Relaxed point defects in Cu2HgGeTe2Se2 (C2)

Each is one defect in a periodic cell, named by the atoms that it adds and removes. Nearby atoms may have rearranged, and its site needn't be the most stable one. Unless it was free, the lattice is the bulk crystal's, which may come from another functional.

Sb in place of one Te atom (Cu12Ge6Hg6SbSe12Te11, charge +1), relaxed in r2SCAN+rVV10:
48
Lattice="-3.7353 8.9492 -5.3172 3.7353 8.9492 5.3172 5.3638 0 -10.6204" pbc="T T T"
Se 2.255 10.449 -13.831
Cu 2.874 5.937 -12.099
Cu 2.94 11.855 -12.04
Te 1.112 7.607 -11.31
Hg 5.305 3 -10.695
Hg 5.353 14.886 -10.603
Te 3.182 4.638 -9.914
Te 3.227 10.537 -9.911
Cu 1.4 8.931 -9.13
Se 5.986 7.391 -8.495
Se -0.425 10.377 -8.541
Se 6.06 13.332 -8.518
Ge 4.027 0.187 -7.953
Ge 4.05 12.092 -7.967
Ge 4.049 6.056 -7.878
Se 2.001 7.346 -7.438
Se 2.008 13.299 -7.419
Cu 6.591 8.928 -6.757
Cu 0.139 11.913 -6.797
Cu 0.182 5.944 -6.727
Te -1.593 7.614 -5.966
Te 4.835 10.608 -5.969
Sb 4.97 4.621 -5.848
Hg 2.873 3.004 -5.47
Hg 2.636 8.956 -5.412
Hg 2.692 14.894 -5.329
Te 0.572 4.546 -4.654
Te 6.945 7.619 -4.597
Te 0.507 10.609 -4.633
Cu -1.302 8.996 -3.828
Cu 5.131 11.942 -3.808
Cu 5.192 5.994 -3.721
Se 3.297 7.384 -3.28
Se 3.317 13.375 -3.173
Ge 1.355 0.144 -2.678
Ge 1.328 6.094 -2.701
Ge 1.331 12.092 -2.647
Se -0.689 7.364 -2.177
Se 5.708 10.345 -2.124
Se -0.706 13.361 -2.103
Cu 3.927 8.864 -1.515
Te 2.136 4.644 -0.683
Te 2.156 10.542 -0.69
Hg 0.029 8.829 -0.052
Te 4.249 7.575 0.675
Cu 2.445 5.959 1.485
Cu 2.518 11.881 1.464
Se 3.074 10.322 3.197

Sb in place of one Te atom (Cu24Ge12Hg12SbSe24Te23, charge -1), relaxed in r2SCAN+rVV10:
96
Lattice="-1.0534 8.9492 -10.6274 12.8345 -5.9661 0.014 -7.4707 -5.9661 -10.6343" pbc="T T T"
Cu 0.399 -0.015 -19.788
Cu -6.029 2.946 -19.794
Se 4.974 -1.592 -19.171
Se -1.426 1.421 -19.145
Ge 2.961 -2.814 -18.603
Ge -3.418 0.165 -18.6
Se 0.978 -1.562 -18.053
Se -5.422 1.413 -18.06
Cu -0.811 -3.005 -17.4
Cu -7.244 -0.013 -17.414
Te 3.799 -4.325 -16.637
Te -2.604 -1.36 -16.631
Hg 1.802 0.167 -16.059
Hg -4.784 2.983 -15.943
Te 5.889 -1.352 -15.253
Te -6.945 -1.342 -15.256
Te -0.519 1.603 -15.255
Te -0.534 -4.339 -15.242
Cu 4.069 -2.974 -14.483
Cu -2.301 -0.036 -14.47
Cu -2.335 5.953 -14.482
Cu 4.069 2.95 -14.425
Se 2.255 -1.532 -13.871
Se 2.325 -7.499 -13.826
Se -4.123 -4.535 -13.833
Se -4.106 1.415 -13.827
Se 8.7 1.441 -13.83
Se 2.279 4.426 -13.818
Ge 6.723 -5.796 -13.268
Ge 0.315 -2.817 -13.285
Ge 6.719 0.164 -13.279
Ge 0.29 3.145 -13.304
Se 4.714 -4.535 -12.77
Se -1.705 4.405 -12.756
Se -1.698 -1.581 -12.744
Se 4.714 1.403 -12.713
Cu 2.918 -5.975 -12.086
Cu -3.513 -3.005 -12.091
Cu 2.872 -0.029 -12.116
Cu -3.507 2.962 -12.093
Te 1.116 -4.341 -11.312
Te -5.306 -1.36 -11.312
Te 7.534 -1.355 -11.31
Te 1.113 1.644 -11.321
Hg 5.331 -8.945 -10.62
Hg -1.062 -5.98 -10.64
Hg 5.353 -2.997 -10.64
Hg -1.061 0.007 -10.65
Hg 5.376 2.978 -10.623
Hg -1.071 5.969 -10.65
Te 3.212 -7.281 -9.918
Te -3.209 -4.33 -9.934
Te 3.207 -1.335 -9.945
Te -3.224 1.624 -9.928
Te 9.602 1.628 -9.928
Te 3.207 4.614 -9.926
Cu 1.429 -2.993 -9.171
Cu 1.41 2.962 -9.153
Cu 7.81 -5.998 -9.125
Cu 7.826 -0.043 -9.133
Se 6.013 -4.521 -8.529
Se -0.362 -1.537 -8.528
Se 6.035 1.422 -8.489
Se -0.389 4.416 -8.514
Ge -2.358 -2.799 -7.978
Ge 10.46 -2.825 -7.955
Ge 4.04 0.159 -7.961
Ge 4.073 -5.847 -7.882
Se 2.035 -4.564 -7.471
Se 8.438 -7.57 -7.43
Se 8.453 -1.583 -7.413
Se 2.037 1.418 -7.431
Cu 6.615 -9.01 -6.821
Cu 0.243 -6.001 -6.771
Cu 6.629 -3.013 -6.772
Cu 0.227 -0.015 -6.775
Te -1.552 -4.34 -6.014
Te 4.839 -1.363 -5.987
Te -1.572 1.62 -5.995
Sb 5.026 -7.292 -5.945
Hg 2.654 -3.032 -5.365
Hg 9.047 -5.967 -5.341
Hg 9.102 -0.001 -5.319
Hg 2.678 2.982 -5.325
Te 6.894 -4.337 -4.597
Te 0.527 -1.353 -4.623
Cu 11.577 -3.006 -3.83
Cu 5.149 -0.025 -3.834
Ge 7.796 -2.802 -2.671
Ge 1.356 0.166 -2.66
Se 12.189 -4.555 -2.108
Se 5.776 -1.571 -2.115
Cu 10.368 -5.981 -1.459
Cu 3.967 -3.004 -1.453
Te 8.588 -4.322 -0.685
Te 2.174 -1.354 -0.691

Sb in place of one Te atom (Cu24Ge12Hg12SbSe24Te23, atomic moments summing to 0.8 μB), relaxed in r2SCAN+rVV10:
96
Lattice="-1.0534 8.9492 -10.6274 12.8345 -5.9661 0.014 -7.4707 -5.9661 -10.6343" pbc="T T T"
Cu 0.376 -0.02 -19.791
Cu -6.08 2.972 -19.795
Se 4.949 -1.543 -19.136
Se -1.438 1.424 -19.149
Ge 2.953 -2.811 -18.595
Ge -3.435 0.159 -18.616
Se -5.441 1.411 -18.084
Se 0.964 -1.555 -18.044
Cu -0.834 -3.004 -17.413
Cu -7.261 -0.012 -17.419
Te 3.786 -4.329 -16.632
Te -2.627 -1.36 -16.639
Hg 1.806 0.144 -16.042
Hg -4.776 2.946 -15.961
Te -0.543 -4.345 -15.258
Te -6.955 -1.349 -15.264
Te -0.527 1.596 -15.265
Te 5.892 -1.386 -15.233
Cu 4.058 -2.999 -14.464
Cu -2.312 -0.03 -14.479
Cu -2.328 5.94 -14.476
Cu 4.099 2.979 -14.382
Se 2.243 -1.554 -13.865
Se 2.3 -7.507 -13.817
Se -4.141 -4.535 -13.834
Se -4.119 1.414 -13.827
Se 8.707 1.432 -13.819
Se 2.266 4.414 -13.834
Ge 6.716 -5.812 -13.275
Ge 0.297 -2.83 -13.292
Ge 6.729 0.143 -13.282
Ge 0.278 3.118 -13.308
Se 4.713 -4.55 -12.758
Se -1.706 -1.579 -12.756
Se -1.703 4.395 -12.753
Se 4.707 1.376 -12.732
Cu 2.911 -5.984 -12.079
Cu -3.519 -3.004 -12.097
Cu 2.869 -0.045 -12.128
Cu -3.515 2.961 -12.1
Te 1.11 -4.355 -11.316
Te -5.305 -1.358 -11.316
Te 7.533 -1.36 -11.303
Te 1.107 1.624 -11.327
Hg 5.329 -8.938 -10.641
Hg -1.072 -5.968 -10.635
Hg 5.34 -2.995 -10.645
Hg -1.069 -0.013 -10.644
Hg 5.356 2.976 -10.623
Hg -1.07 5.95 -10.649
Te 3.19 -1.346 -9.953
Te 3.212 -7.289 -9.895
Te -3.227 -4.337 -9.939
Te -3.226 1.622 -9.94
Te 9.609 1.625 -9.924
Te 3.19 4.606 -9.945
Cu 1.421 -3.01 -9.168
Cu 1.398 2.959 -9.163
Cu 7.805 -5.985 -9.14
Cu 7.826 -0.038 -9.133
Se 6.001 -4.522 -8.539
Se -0.368 -1.547 -8.526
Se 6.021 1.418 -8.505
Se -0.4 4.413 -8.516
Ge -2.361 -2.813 -7.988
Ge 10.448 -2.83 -7.964
Ge 4.022 0.147 -7.972
Ge 4.061 -5.829 -7.866
Se 2.025 -4.556 -7.46
Se 8.459 -7.546 -7.439
Se 8.446 -1.582 -7.412
Se 2.026 1.413 -7.443
Cu 6.683 -8.999 -6.768
Cu 0.224 -5.993 -6.78
Cu 6.616 -3.015 -6.79
Cu 0.212 -0.015 -6.782
Te -1.563 -4.338 -6.015
Te 4.839 -1.365 -5.996
Te -1.577 1.628 -5.999
Sb 5.026 -7.304 -5.929
Hg 2.648 -3.008 -5.372
Hg 9.076 -5.981 -5.325
Hg 9.093 -0.007 -5.318
Hg 2.664 2.971 -5.331
Te 6.918 -4.342 -4.622
Te 0.512 -1.359 -4.63
Cu 11.56 -2.998 -3.833
Cu 5.132 -0.018 -3.845
Ge 7.769 -2.807 -2.661
Ge 1.34 0.158 -2.666
Se 12.18 -4.547 -2.112
Se 5.763 -1.562 -2.122
Cu 10.37 -5.983 -1.454
Cu 3.949 -2.998 -1.473
Te 8.578 -4.337 -0.689
Te 2.157 -1.349 -0.693

One interstitial H atom (Cu12Ge6HHg6Se12Te12, charge +1), loosely relaxed in r2SCAN+rVV10:
49
Lattice="-3.7353 8.9492 -5.3172 3.7353 8.9492 5.3172 5.3638 0 -10.6204" pbc="T T T"
Se 2.03 10.605 -13.769
Cu 2.844 5.919 -12.076
Cu 2.927 11.936 -11.985
Te 1.109 7.598 -11.272
Hg 5.359 8.944 -10.553
Hg 5.319 14.858 -10.542
Te 3.155 4.628 -9.891
Te 3.185 10.561 -9.879
Cu 1.406 8.902 -9.106
Se 6.017 7.36 -8.474
Se -0.385 10.361 -8.474
Se 6.023 13.319 -8.469
Ge 4.012 6.137 -7.922
Ge 4.017 12.091 -7.93
Se 2.005 7.369 -7.384
Se 2.042 13.369 -7.402
Cu 6.58 8.901 -6.754
Cu 0.228 11.933 -6.804
Cu 0.205 5.924 -6.735
Te 4.82 4.61 -5.955
Te -1.62 7.551 -5.996
Te 4.835 10.578 -5.963
Hg 2.668 2.96 -5.259
Hg 2.681 8.92 -5.281
Hg 2.685 14.87 -5.253
Te 0.512 4.606 -4.583
Te 6.909 7.596 -4.599
Te 0.553 10.654 -4.623
Cu -0.726 8.652 -3.929
Cu 5.143 5.933 -3.813
Cu 5.13 11.888 -3.81
H -2.346 9.472 -3.493
Se 3.342 7.383 -3.168
Se 3.344 13.336 -3.138
Ge 1.352 0.17 -2.633
Ge 1.372 6.113 -2.626
Ge 7.635 9.06 -2.574
Ge 1.344 12.102 -2.592
Se 5.7 10.367 -2.062
Se -0.658 13.353 -2.076
Se -0.641 7.325 -2.024
Cu 3.917 8.897 -1.421
Te 2.209 4.63 -0.649
Te 2.151 10.564 -0.647
Hg -0.086 3.146 -0.287
Te 4.263 7.586 0.73
Cu 2.472 5.938 1.518
Cu 2.468 11.893 1.49
Se 3.038 10.313 3.191

One interstitial H atom (Cu12Ge6HHg6Se12Te12, charge -1), loosely relaxed in r2SCAN+rVV10:
49
Lattice="-3.7353 8.9492 -5.3172 3.7353 8.9492 5.3172 5.3638 0 -10.6204" pbc="T T T"
Se 2.487 10.368 -13.825
Cu 2.766 5.965 -12.031
Cu 2.937 11.869 -12.046
Te 1.089 7.794 -11.523
Te 3.225 4.569 -9.946
Te 3.203 10.529 -9.905
Cu 1.396 8.84 -9.23
Ge 3.92 0.565 -8.532
Se 6.022 7.352 -8.538
Se -0.366 10.323 -8.504
Se 6.056 13.332 -8.467
Ge 4.033 6.087 -7.991
Ge 4.049 12.073 -7.972
Se 2.026 7.333 -7.473
Se 2.057 13.302 -7.381
Cu 0.233 5.896 -6.758
Cu 0.258 11.837 -6.765
Cu 6.622 8.832 -6.748
Te 4.852 4.567 -6.004
Te -1.529 7.587 -5.997
Te 4.874 10.571 -5.99
Hg 2.742 8.873 -5.391
Hg 2.874 15.027 -5.392
Hg 2.705 2.886 -5.341
Te 0.552 4.56 -4.611
Te 6.94 7.435 -4.646
Te 0.597 10.52 -4.614
H 7.328 10.462 -4.435
Cu 5.134 5.841 -3.805
Cu -1.153 8.845 -3.808
Cu 5.108 11.908 -3.797
Se 3.367 7.36 -3.214
Se 3.325 13.39 -3.226
Ge 1.347 0.151 -2.651
Ge 1.378 6.107 -2.671
Ge 1.386 12.081 -2.665
Se -0.653 7.282 -2.096
Se 5.647 10.334 -2.078
Se -0.624 13.307 -2.105
Cu 3.893 8.844 -1.414
Te 2.276 4.637 -0.706
Te 2.164 10.573 -0.66
Hg 0.153 3.007 0.04
Hg -0.005 8.906 -0.049
Hg 0.082 14.847 0
Te 4.283 7.54 0.73
Cu 2.482 5.906 1.51
Cu 2.487 11.864 1.532
Se 3.088 10.324 3.261
